Relaxed point defects in InGeAsO6 (P312)

Each is one defect in a periodic cell, named by the atoms that it adds and removes. Nearby atoms may have rearranged, and its site needn't be the most stable one. Unless it was free, the lattice is the bulk crystal's, which may come from another functional.

One O vacancy (As12Ge12In12O71), relaxed in HSE06:
107
Lattice="9.7111 0 -4.602 -4.8555 8.41 -4.602 9.7111 16.82 -4.602" pbc="T T T"
O 13.731 23.717 -12.534
As 12.141 18.228 -11.505
Ge 9.71 19.63 -11.492
Ge 12.135 23.825 -11.52
O 8.203 14.122 -10.507
O 10.564 15.261 -10.491
O 7.947 16.855 -10.488
O 12.796 16.865 -10.489
O 10.633 18.346 -10.483
O 15.473 18.354 -10.511
O 8.14 19.479 -10.476
O 12.999 19.495 -10.494
O 10.371 21.067 -10.49
O 8.201 22.542 -10.485
In 7.276 12.612 -9.199
In 4.866 16.812 -9.197
In 9.714 16.811 -9.21
In 14.563 16.819 -9.212
In 7.272 21.043 -9.218
In 12.144 21.022 -9.213
O 8.862 9.907 -7.999
O 6.379 11.111 -7.965
O 3.937 9.912 -7.933
O 11.296 11.074 -7.906
O 9.048 12.647 -7.927
O 4.173 12.65 -7.901
O 13.905 12.652 -7.91
O 6.343 14.135 -7.922
O 11.215 14.125 -7.898
O 16.087 14.12 -7.923
O 3.99 15.266 -7.901
O 8.847 15.266 -7.91
O 13.707 15.275 -7.903
O 11.475 16.84 -7.903
O 16.336 16.847 -7.933
O 6.614 16.857 -7.932
O 8.787 18.32 -7.919
O 13.644 18.313 -7.908
O 3.934 18.362 -7.919
O 11.276 19.448 -7.916
O 6.425 19.492 -7.932
O 4.219 21.09 -7.942
O 9.057 21.051 -7.926
O 6.406 22.634 -7.909
As 7.22 9.686 -7.049
As 4.871 5.639 -6.927
As 2.423 9.804 -6.909
As 12.136 9.82 -6.892
Ge 4.862 11.21 -6.902
Ge 9.677 11.173 -6.931
As 4.834 14.013 -6.895
As 9.695 13.997 -6.901
As 14.571 14.017 -6.914
Ge 2.421 15.423 -6.9
Ge 7.259 15.403 -6.922
Ge 12.13 15.409 -6.887
As 7.262 18.229 -6.928
As 12.134 18.206 -6.896
Ge 4.85 19.65 -6.916
Ge 9.704 19.607 -6.915
Ge 7.372 6.939 -6.733
O 8.089 10.974 -5.981
O 8.134 2.636 -5.9
O 10.392 4.214 -5.916
O 5.536 4.274 -5.918
O 3.366 5.737 -5.914
O 10.589 6.827 -5.9
O 0.858 6.856 -5.895
O 5.716 6.921 -5.916
O 3.07 8.44 -5.899
O 0.913 9.918 -5.906
O 5.712 9.938 -5.876
O 10.626 9.918 -5.896
O -1.585 11.059 -5.902
O 3.261 11.066 -5.913
O 0.655 12.641 -5.905
O 10.335 12.629 -5.888
O 5.497 12.658 -5.884
O 3.327 14.135 -5.874
O 8.179 14.12 -5.895
O 5.698 15.273 -5.894
O 10.547 15.263 -5.872
O 7.888 16.849 -5.911
O 8.244 5.631 -5.849
O -1.805 8.434 -5.847
O 7.991 8.354 -5.797
In 7.288 12.548 -4.652
In 9.597 16.828 -4.681
In 7.276 4.16 -4.573
In 0.033 8.401 -4.606
In 4.845 8.46 -4.597
In 2.42 12.606 -4.601
O 6.41 2.631 -3.332
O 4.2 4.231 -3.329
O 1.524 5.72 -3.342
O 6.366 5.721 -3.322
O -0.864 6.853 -3.28
O 4.01 6.861 -3.323
O 1.793 8.443 -3.314
O 6.617 8.453 -3.298
O 3.937 9.94 -3.299
O 6.427 11.07 -3.307
Ge 4.844 2.794 -2.303
As 0.04 5.577 -2.313
As 4.857 5.601 -2.313
Ge 2.444 7.011 -2.306
O 0.899 1.492 -1.28
